Relaxed point defects in Ba3CaNb2O9 (P-3m1)

Each is one defect in a periodic cell, named by the atoms that it adds and removes. Nearby atoms may have rearranged, and its site needn't be the most stable one. Unless it was free, the lattice is the bulk crystal's, which may come from another functional.

One Nb vacancy (Ba18Ca6Nb11O54, net moment 1 μB), relaxed in r2SCAN:
89
Lattice="-8.8705 -5.1214 0 8.8705 -5.1214 0 0 0 14.6045" pbc="T T T"
O -1.466 -7.714 -0.001
O -5.975 -5.123 -0.001
Ba 2.969 -5.117 0
O 5.821 -5.121 0.012
O -4.401 -2.609 0.017
O 1.488 -2.577 0.018
Ba 0.007 -0.009 0.003
O -4.399 -7.619 0.125
O 1.538 -7.631 0.058
O -1.457 -2.516 0.134
Nb -5.902 -3.417 1.247
Nb -2.943 -8.539 1.273
Nb 0.007 -3.421 1.272
Ba 0.028 -6.834 2.139
O 1.437 -4.322 2.193
O 7.331 -4.344 2.209
O 1.581 -9.304 2.315
O 3.08 -6.977 2.346
O -4.51 -4.329 2.255
O -2.754 -7.004 2.421
Ba 5.919 -6.811 2.433
O -1.298 -4.249 2.422
O 4.555 -4.187 2.38
O 0.134 -1.862 2.392
Ba 2.946 -1.717 2.421
Ca -8.856 -5.118 3.635
Ca -2.998 -5.111 3.621
Ca 2.953 -5.119 3.636
O -0.13 -8.069 4.751
O 1.066 -6.185 4.754
O 7.269 -5.955 5.01
Ba -5.829 -3.45 4.979
Ba 5.779 -3.504 4.998
O -2.908 -3.343 5.038
O 2.772 -3.3 5.013
Ba 0.007 -3.25 5.002
O -4.409 -6.151 5.061
O 4.44 -6.054 5.075
O -7.248 -5.843 5.076
O -0.051 -6.799 5.189
Nb -5.912 -6.815 6.14
Nb 5.907 -6.826 6.135
O 1.71 -7.921 7.204
O -1.847 -7.72 7.221
O 0.038 -4.779 7.231
O 5.879 -5.173 7.331
O 4.237 -2.722 7.326
O -4.357 -2.571 7.343
O -1.514 -2.469 7.307
O 1.431 -2.342 7.342
Ba -0.026 -10.183 7.354
O -5.698 -5.197 7.361
Ba -2.946 -5.097 7.397
Ba 2.907 -5.145 7.353
Nb 2.946 -8.538 8.552
Nb 0 -3.374 8.556
Nb 5.874 -3.395 8.553
Ba -0.024 -6.805 9.209
O -1.541 -9.179 9.618
O -3.153 -6.912 9.585
O 2.794 -6.919 9.569
O -7.255 -4.318 9.586
O -1.348 -4.268 9.593
O 4.521 -4.343 9.605
O 1.423 -4.066 9.634
O -0.169 -1.72 9.589
Ba -5.927 -6.813 9.709
Ba 5.902 -6.815 9.701
O -4.452 -4.093 9.672
Ca -0.011 -10.215 10.959
Ca -2.946 -5.117 10.963
Ca 2.941 -5.127 10.959
Ba -5.907 -3.421 12.184
Ba -0.002 -3.4 12.194
Ba 5.899 -3.41 12.195
O -1.404 -6.152 12.258
O 4.522 -6.158 12.286
O 1.579 -1.012 12.277
O 0.156 -8.485 12.408
O -4.51 -5.992 12.392
O 1.397 -5.954 12.387
O 7.308 -5.977 12.401
O -2.792 -3.348 12.416
O 3.102 -3.348 12.413
Nb 0.001 -6.829 13.294
Nb -5.913 -6.826 13.383
Nb -2.958 -1.709 13.387
Ba -2.955 -5.124 14.599
O -0.094 -5.113 14.591
